Relaxed surfaces of Zn7Al20Mo9 (Fmmm)

Miller indices refer to the conventional cell with roughly a = 5.3 Å, b = 15.9 Å, c = 24.8 Å. A slab's termination, or an adsorbate's site, needn't be the most stable one. Unless it was free, the lattice is the bulk crystal's, which may come from another functional.

A (011) slab (40 Al, 18 Mo and 14 Zn atoms), relaxed in r2SCAN with the first 24 atoms held:
72
Lattice="5.3317 0 0 0 14.7521 0 0 0 25.8203" pbc="T T F"
Zn 0 1.168 11.756
Mo 2.666 1.186 11.811
Al 1.329 3.644 11.764
Al 4.002 3.644 11.764
Zn 0 6.087 11.781
Mo 2.666 6.087 11.781
Al 1.329 8.529 11.798
Al 4.002 8.529 11.798
Zn 0 11.006 11.806
Mo 2.666 10.987 11.751
Al 1.333 13.463 11.781
Al 3.999 13.463 11.781
Al 1.333 0.149 14.011
Al 3.999 0.149 14.011
Mo 0 2.615 14.02
Al 2.666 2.629 14.011
Al 1.329 5.095 14.013
Al 4.002 5.095 14.013
Mo 0 7.53 14.019
Zn 2.666 7.534 14.026
Al 1.333 9.986 14.023
Al 3.999 9.986 14.023
Zn 2.666 12.426 14.009
Mo 0 12.469 14.049
Zn 0 3.136 7.12
Zn 0 8.015 7.117
Al 0 13.02 7.134
Al 1.382 0.75 7.261
Al 3.95 0.75 7.261
Al 1.38 5.635 7.283
Al 3.952 5.635 7.283
Al 1.379 10.541 7.269
Al 3.953 10.541 7.269
Mo 2.666 3.215 7.448
Mo 2.666 13.056 7.432
Mo 2.666 8.15 7.476
Al 1.331 2.212 9.507
Al 4 2.212 9.507
Mo 0 4.651 9.537
Al 1.329 7.107 9.519
Al 4.003 7.107 9.519
Mo 0 9.577 9.538
Al 1.333 12.051 9.517
Al 3.999 12.051 9.517
Mo 0 14.472 9.519
Zn 2.666 4.676 9.558
Al 2.666 9.571 9.564
Zn 2.666 14.534 9.565
Zn 0 4.037 16.245
Mo 2.666 4.034 16.235
Zn 0 8.94 16.242
Al 1.335 1.581 16.296
Al 3.997 1.581 16.296
Al 1.332 6.494 16.29
Al 3.999 6.494 16.29
Mo 2.666 8.97 16.272
Al 1.338 11.39 16.302
Al 3.994 11.39 16.302
Al 0 13.861 16.254
Mo 2.666 13.873 16.265
Mo 0 0.556 18.331
Mo 0 5.49 18.362
Mo 0 10.408 18.367
Al 1.287 3.068 18.515
Al 4.044 3.068 18.515
Al 1.286 7.983 18.508
Al 4.046 7.983 18.508
Al 1.293 12.883 18.539
Al 4.039 12.883 18.539
Zn 2.666 0.675 18.689
Zn 2.666 5.57 18.678
Zn 2.666 10.489 18.691

A (113) slab (60 Al, 27 Mo and 21 Zn atoms), relaxed in r2SCAN with the first 42 atoms held:
108
Lattice="8.4274 0 0 2.5298 14.5351 0 0 0 27.1776" pbc="T T F"
Al 5.9 4.399 11.255
Al 6.744 9.248 11.257
Al 7.587 14.096 11.259
Zn 6.737 1.761 11.615
Zn 7.565 6.598 11.604
Zn 8.408 11.464 11.617
Al 8.424 3.946 11.96
Al 9.261 8.809 11.973
Al 10.108 13.671 11.989
Mo 0.843 1.32 12.336
Mo 1.687 6.164 12.335
Mo 2.53 11.011 12.336
Al 2.536 3.504 12.682
Al 3.383 8.366 12.698
Al 4.22 13.229 12.712
Zn 3.377 0.879 13.056
Zn 4.235 5.711 13.054
Zn 5.079 10.577 13.067
Al 5.057 3.079 13.412
Al 5.9 7.928 13.414
Al 6.744 12.776 13.416
Mo 5.902 0.44 13.774
Mo 6.776 5.281 13.784
Mo 7.619 10.122 13.782
Al 7.578 2.622 14.123
Al 8.418 7.489 14.13
Al 9.267 12.355 14.141
Zn 0 0 14.493
Al 0.843 4.83 14.484
Al 10.114 9.705 14.502
Al 1.69 2.18 14.845
Al 2.54 7.046 14.855
Al 3.379 11.913 14.863
Mo 3.338 4.413 15.204
Mo 4.182 9.254 15.201
Mo 5.056 14.095 15.211
Al 4.214 1.759 15.569
Al 5.057 6.608 15.571
Al 5.9 11.456 15.573
Zn 5.878 3.958 15.918
Zn 6.722 8.824 15.931
Zn 7.58 13.656 15.929
Zn 8.461 4.346 7.405
Zn 9.31 9.204 7.407
Zn 10.154 14.059 7.414
Al 0.764 1.748 7.677
Al 1.597 6.582 7.666
Al 2.444 11.429 7.67
Mo 2.469 3.965 8.127
Mo 3.306 8.788 8.168
Mo 4.147 13.631 8.169
Al 3.27 1.344 8.304
Al 4.124 6.176 8.293
Al 4.964 11.014 8.296
Zn 5.101 3.577 8.54
Zn 5.959 8.426 8.539
Zn 6.796 13.282 8.552
Al 5.956 0.917 9.091
Al 6.798 5.755 9.081
Al 7.639 10.607 9.082
Mo 7.585 3.065 9.533
Mo 8.448 7.907 9.54
Mo 9.289 12.748 9.54
Al 9.273 5.246 9.837
Al 10.112 10.111 9.845
Al 8.437 0.437 9.854
Zn 1.69 2.605 10.189
Al 2.522 7.452 10.194
Al 3.365 12.315 10.205
Al 3.388 4.798 10.486
Al 4.237 9.661 10.5
Al 5.076 14.523 10.507
Mo 4.232 2.193 10.869
Mo 5.051 7.039 10.869
Mo 5.895 11.879 10.869
Al 6.733 1.322 16.32
Al 7.571 6.175 16.329
Al 8.417 11.026 16.35
Mo 8.407 3.534 16.652
Mo 9.256 8.379 16.652
Mo 10.092 13.224 16.683
Al 0.829 0.901 17.029
Al 1.674 5.746 17.038
Al 2.531 10.6 17.051
Zn 2.535 3.095 17.336
Zn 3.385 7.945 17.341
Zn 4.211 12.811 17.326
Al 3.353 0.509 17.773
Al 4.197 5.351 17.777
Al 5.061 10.182 17.777
Mo 5.083 2.666 18.016
Mo 5.933 7.51 18.015
Mo 6.721 12.36 18.006
Al 6.637 4.836 18.487
Al 7.504 9.696 18.505
Al 8.325 14.499 18.466
Al 7.498 2.191 19.006
Al 8.346 7.045 19.01
Zn 9.2 11.817 18.991
Al 0.91 4.387 19.214
Al 1.75 9.246 19.206
Al 2.612 14.055 19.192
Mo 1.63 1.795 19.379
Mo 2.476 6.637 19.373
Mo 3.421 11.475 19.382
Al 3.436 3.819 19.759
Al 4.273 8.667 19.764
Al 5.136 13.534 19.765

A (133) slab (60 Al, 27 Mo and 21 Zn atoms), relaxed in r2SCAN with the first 45 atoms held:
108
Lattice="11.3082 0 0 -5.6521 13.6264 0 0 0 24.8648" pbc="T T F"
Zn 1.9 2.96 10.729
Zn 5.638 2.973 10.7
Al 9.423 2.962 10.712
Al 0 7.536 10.727
Zn 3.785 7.525 10.739
Zn 7.523 7.538 10.711
Zn -1.888 12.064 10.716
Zn 1.885 12.062 10.72
Zn 5.659 12.06 10.724
Al 1.883 0.312 11.575
Al 5.651 0.298 11.561
Al 9.424 0.292 11.573
Al 0.007 4.855 11.584
Al 3.769 4.858 11.577
Al 7.53 4.861 11.57
Al -1.891 9.422 11.585
Al 1.891 9.42 11.588
Al 5.654 9.404 11.579
Mo -0.026 2.208 12.413
Mo 7.537 2.195 12.434
Mo -1.885 6.74 12.435
Mo 1.859 6.746 12.411
Mo -3.768 11.28 12.436
Mo 0 11.28 12.434
Mo 3.768 11.281 12.433
Mo 3.793 2.188 12.458
Mo 5.678 6.726 12.456
Al 1.883 4.076 13.292
Al 5.645 4.079 13.284
Al 9.43 4.073 13.299
Al 0.001 8.636 13.307
Al 3.769 8.622 13.293
Al 7.537 8.642 13.295
Al -1.891 13.14 13.281
Al 1.891 13.139 13.284
Al 5.654 13.157 13.29
Zn 1.867 1.409 14.13
Al 5.652 1.398 14.142
Zn 3.753 5.974 14.14
Zn -1.885 10.498 14.149
Zn 5.649 10.5 14.145
Zn 9.437 1.396 14.158
Zn 0.014 5.961 14.168
Al 7.537 5.972 14.156
Zn 1.888 10.496 14.153
Zn 3.824 0.024 7.421
Zn 11.281 0.058 7.432
Zn 5.685 4.549 7.437
Zn -3.672 9.101 7.436
Al 3.694 9.131 7.441
Al 5.626 1.898 8.112
Al 9.41 1.912 8.127
Al 3.808 6.41 8.144
Al 7.509 6.415 8.129
Al -1.878 10.985 8.131
Al 1.882 11.075 8.144
Al 1.912 1.945 8.169
Al -0.009 6.598 8.188
Al 5.657 11.009 8.158
Mo 5.633 8.312 9.024
Mo -0.014 3.69 9.088
Mo 3.768 3.745 9.056
Mo 7.551 3.721 9.085
Mo -1.882 8.267 9.09
Mo 1.909 8.268 9.094
Mo -3.773 12.825 9.055
Mo -0.012 12.804 9.071
Mo 3.783 12.811 9.055
Al 1.882 5.573 9.749
Al 7.523 1.035 9.755
Al -1.888 5.592 9.755
Al 0.007 10.154 9.78
Al 0.01 1.086 9.862
Al 3.771 1.098 9.875
Al 5.656 5.641 9.884
Al -3.771 10.197 9.867
Al 3.764 10.203 9.891
Al -0.001 3.292 14.982
Al 1.877 7.843 14.971
Al -3.773 12.36 14.974
Al 3.772 12.362 14.993
Al 7.539 3.341 15.118
Al 3.77 3.363 15.119
Al -1.862 7.903 15.109
Al 5.645 7.905 15.127
Al 0.005 12.403 15.087
Mo 0.019 0.637 15.829
Mo 3.748 0.668 15.78
Mo 7.533 0.668 15.778
Mo -1.893 5.2 15.787
Mo 1.875 5.188 15.809
Mo 5.659 5.251 15.784
Mo 3.765 9.745 15.802
Mo -3.772 9.772 15.818
Mo 0.01 9.753 15.798
Al 5.667 2.341 16.684
Al 1.849 2.521 16.724
Al 9.453 2.501 16.731
Al 7.58 6.939 16.669
Al 3.688 7.022 16.702
Al 0.054 7.06 16.748
Al -1.87 11.512 16.711
Al 5.632 11.506 16.703
Al 1.888 11.563 16.742
Zn -0.021 4.37 17.43
Zn 1.868 8.907 17.442
Al -3.72 13.416 17.415
Zn 3.688 13.44 17.424
